Relaxed structures from a DFT study of these cases:
- Ag in place of one Al atom in the top plane of the Al-terminated Al3Ti(110) surface
- Ag in place of one Al atom 1.1 Å below the Al-terminated Al3Ti(110) surface
- Ag in place of one Al atom 4.0 Å below the Al-terminated Al3Ti(110) surface
- Ag in place of one Al atom 5.4 Å below the Al-terminated Al3Ti(110) surface

They can include metastable forms, forms that only their symmetry keeps from distorting, and reference structures, such as a clean host or a free molecule. Many lattices were held, and may come from another functional. Learned potentials proposed many of the starting structures, and made any amorphous part.

A slab (42 Al and 12 Ti atoms), relaxed in rev-vdW-DF2 with the first 18 atoms held:
54
Lattice="9.1961 0 0 -4.0263 7.6053 0 0 0 24.3" pbc="T T F"
Al 4.598 0 5.5
Al 6.992 1.268 5.5
Al 0.191 2.535 5.5
Al 2.585 3.803 5.5
Al 4.979 5.07 5.5
Al -1.823 6.338 5.5
Ti 0 0 6.854
Al 2.394 1.268 6.854
Ti 4.789 2.535 6.854
Al -2.013 3.803 6.854
Ti 0.381 5.07 6.854
Al 2.776 6.338 6.854
Al 4.598 0 8.209
Al 6.992 1.268 8.209
Al 0.191 2.535 8.209
Al 2.585 3.803 8.209
Al 4.979 5.07 8.209
Al -1.823 6.338 8.209
Al 0.001 0 9.564
Ti 2.395 1.268 9.635
Al 4.789 2.535 9.564
Ti -2.013 3.803 9.635
Al 0.382 5.07 9.564
Ti 2.776 6.338 9.635
Al 4.599 0 10.934
Al 6.993 1.268 10.934
Al 0.192 2.535 10.934
Al 2.586 3.803 10.934
Al 4.98 5.07 10.934
Al -1.822 6.338 10.934
Ti 0 0 12.264
Al 2.395 1.267 12.326
Ti 4.789 2.536 12.264
Al -2.012 3.803 12.326
Ti 0.382 5.071 12.264
Al 2.776 6.338 12.326
Al 4.598 0 13.637
Al 6.992 1.268 13.637
Al 0.19 2.535 13.638
Al 2.584 3.803 13.637
Al 4.979 5.071 13.637
Al -1.823 6.338 13.638
Ti 2.394 1.268 15.04
Ti -2.014 3.803 15.04
Ti 2.775 6.338 15.04
Al -0.001 0.001 15.188
Al 4.788 2.536 15.187
Al 0.38 5.071 15.187
Al 4.598 0.001 16.287
Al 6.992 1.269 16.287
Al 0.19 2.536 16.287
Al 2.584 3.804 16.287
Al 4.979 5.071 16.287
Al -1.823 6.339 16.287

A slab (1 Ag, 41 Al and 12 Ti atoms), relaxed in rev-vdW-DF2 with the first 18 atoms held:
54
Lattice="9.1961 0 0 -4.0263 7.6053 0 0 0 24.3" pbc="T T F"
Al 4.598 0 5.5
Al 6.992 1.268 5.5
Al 0.191 2.535 5.5
Al 2.585 3.803 5.5
Al 4.979 5.07 5.5
Al -1.823 6.338 5.5
Ti 0 0 6.854
Al 2.394 1.268 6.854
Ti 4.789 2.535 6.854
Al -2.013 3.803 6.854
Ti 0.381 5.07 6.854
Al 2.776 6.338 6.854
Al 4.598 0 8.209
Al 6.992 1.268 8.209
Al 0.191 2.535 8.209
Al 2.585 3.803 8.209
Al 4.979 5.07 8.209
Al -1.823 6.338 8.209
Al 9.193 0.003 9.567
Ti 2.394 1.267 9.634
Al 4.792 2.531 9.567
Ti -2.011 3.803 9.631
Al 0.381 5.07 9.562
Ti 2.773 6.337 9.631
Al 4.598 0 10.936
Al 6.993 1.267 10.943
Al 0.192 2.534 10.936
Al 2.589 3.798 10.932
Al 4.98 5.07 10.931
Al -1.826 6.342 10.932
Ti 9.182 0.005 12.279
Al 2.395 1.267 12.325
Ti 4.803 2.531 12.279
Al -2.01 3.807 12.318
Ti 0.381 5.07 12.26
Al 2.773 6.333 12.318
Al 0.196 2.54 13.637
Al 2.594 3.789 13.635
Al 4.979 5.071 13.625
Al -1.831 6.351 13.635
Al 0.567 7.601 13.637
Al 6.992 1.268 13.67
Ti 2.395 1.268 15.04
Ti -2 3.839 15.009
Ti 2.762 6.302 15.009
Al 0.003 0.009 15.187
Al 4.785 2.527 15.187
Al 0.381 5.071 15.167
Al 0.163 2.539 16.301
Al 2.567 3.806 16.288
Al 4.979 5.07 16.289
Al -1.805 6.337 16.288
Al 0.6 7.602 16.302
Ag 6.993 1.268 16.431

A slab (1 Ag, 41 Al and 12 Ti atoms), relaxed in rev-vdW-DF2 with the first 18 atoms held:
54
Lattice="9.1961 0 0 -4.0263 7.6053 0 0 0 24.3" pbc="T T F"
Al 4.598 0 5.5
Al 6.992 1.268 5.5
Al 0.191 2.535 5.5
Al 2.585 3.803 5.5
Al 4.979 5.07 5.5
Al -1.823 6.338 5.5
Ti 0 0 6.854
Al 2.394 1.268 6.854
Ti 4.789 2.535 6.854
Al -2.013 3.803 6.854
Ti 0.381 5.07 6.854
Al 2.776 6.338 6.854
Al 4.598 0 8.209
Al 6.992 1.268 8.209
Al 0.191 2.535 8.209
Al 2.585 3.803 8.209
Al 4.979 5.07 8.209
Al -1.823 6.338 8.209
Al 0.001 0 9.565
Ti 2.395 1.268 9.643
Al 4.789 2.535 9.565
Ti -2.012 3.803 9.637
Al 0.382 5.071 9.551
Ti 2.775 6.338 9.637
Al 6.994 1.268 10.935
Al 0.191 2.537 10.934
Al 2.585 3.805 10.934
Al 4.98 5.07 10.935
Al -1.821 6.336 10.934
Al 0.574 7.604 10.934
Ti 0.382 5.07 12.243
Ti 0.004 0.002 12.269
Al 2.396 1.268 12.334
Ti 4.787 2.534 12.269
Al -2.012 3.803 12.331
Al 2.776 6.338 12.331
Al 6.993 1.267 13.641
Al 0.175 2.553 13.636
Al 2.58 3.827 13.636
Al 4.98 5.07 13.642
Al -1.816 6.314 13.636
Al 0.589 7.588 13.636
Ti 2.395 1.268 15.043
Ti 7.1 3.758 15.034
Ti 2.862 6.383 15.034
Al 0.028 0.015 15.185
Al 4.763 2.521 15.185
Ag 0.383 5.071 15.294
Al 6.994 1.268 16.303
Al 0.18 2.559 16.299
Al 2.574 3.826 16.299
Al 4.981 5.071 16.303
Al -1.809 6.316 16.299
Al 0.585 7.583 16.299

A slab (1 Ag, 41 Al and 12 Ti atoms), relaxed in rev-vdW-DF2 with the first 18 atoms held:
54
Lattice="9.1961 0 0 -4.0263 7.6053 0 0 0 24.3" pbc="T T F"
Al 4.598 0 5.5
Al 6.992 1.268 5.5
Al 0.191 2.535 5.5
Al 2.585 3.803 5.5
Al 4.979 5.07 5.5
Al -1.823 6.338 5.5
Ti 0 0 6.854
Al 2.394 1.268 6.854
Ti 4.789 2.535 6.854
Al -2.013 3.803 6.854
Ti 0.381 5.07 6.854
Al 2.776 6.338 6.854
Al 4.598 0 8.209
Al 6.992 1.268 8.209
Al 0.191 2.535 8.209
Al 2.585 3.803 8.209
Al 4.979 5.07 8.209
Al -1.823 6.338 8.209
Ti 2.388 1.264 9.645
Al 4.789 2.533 9.576
Ti -2.008 3.805 9.645
Al 0.387 5.074 9.571
Ti 2.775 6.337 9.573
Al 5.162 7.601 9.571
Al 7.001 1.236 10.944
Al 0.189 2.535 10.936
Al 2.574 3.831 10.944
Al 4.959 5.095 10.943
Al -1.824 6.337 10.936
Al 0.59 7.58 10.945
Ti 0.084 0.045 12.264
Al 2.434 1.289 12.339
Ti 4.786 2.534 12.277
Al 7.138 3.779 12.339
Ti 0.291 5.023 12.265
Ag 2.772 6.336 12.407
Al 0.188 2.534 13.647
Al -1.826 6.337 13.646
Al 7.001 1.238 13.663
Al 2.57 3.827 13.664
Al 4.96 5.093 13.662
Al 0.584 7.578 13.664
Ti -2.004 3.806 15.049
Ti 2.383 1.26 15.05
Al 4.788 2.532 15.174
Al 0.392 5.074 15.205
Ti 2.775 6.336 15.215
Al 5.159 7.599 15.204
Al 4.581 0.013 16.323
Al 6.989 1.288 16.322
Al 0.19 2.533 16.305
Al 2.588 3.778 16.322
Al 4.995 5.053 16.321
Al -1.823 6.336 16.304

A slab (1 Ag, 41 Al and 12 Ti atoms), relaxed in rev-vdW-DF2 with the first 18 atoms held:
54
Lattice="9.1961 0 0 -4.0263 7.6053 0 0 0 24.3" pbc="T T F"
Al 4.598 0 5.5
Al 6.992 1.268 5.5
Al 0.191 2.535 5.5
Al 2.585 3.803 5.5
Al 4.979 5.07 5.5
Al -1.823 6.338 5.5
Ti 0 0 6.854
Al 2.394 1.268 6.854
Ti 4.789 2.535 6.854
Al -2.013 3.803 6.854
Ti 0.381 5.07 6.854
Al 2.776 6.338 6.854
Al 4.598 0 8.209
Al 6.992 1.268 8.209
Al 0.191 2.535 8.209
Al 2.585 3.803 8.209
Al 4.979 5.07 8.209
Al -1.823 6.338 8.209
Al -0.006 0.041 9.582
Ti 2.43 1.257 9.611
Al 4.789 2.535 9.569
Ti 7.147 3.815 9.611
Al 0.386 5.029 9.582
Ti 2.775 6.338 9.64
Al 6.996 1.27 10.942
Ag 0.19 2.536 10.934
Al 2.581 3.802 10.942
Al 4.979 5.073 10.94
Al -1.823 6.339 10.936
Al 0.571 7.604 10.941
Al 2.365 1.296 12.318
Ti 4.789 2.537 12.273
Al -1.984 3.779 12.317
Ti 0.391 5.107 12.303
Al 2.776 6.339 12.338
Ti 5.159 7.573 12.303
Al 0.19 2.539 13.642
Al -1.823 6.342 13.639
Al 4.594 0.013 13.651
Al 6.997 1.268 13.654
Al 2.58 3.808 13.653
Al 4.984 5.063 13.651
Ti 2.394 1.272 15.05
Ti -2.013 3.806 15.05
Ti 2.776 6.341 15.059
Al -0.002 0.007 15.203
Al 4.789 2.539 15.19
Al 0.382 5.073 15.202
Al 4.596 0.009 16.305
Al 6.991 1.274 16.311
Al 0.19 2.541 16.302
Al 2.585 3.806 16.31
Al 4.981 5.071 16.306
Al -1.823 6.343 16.295
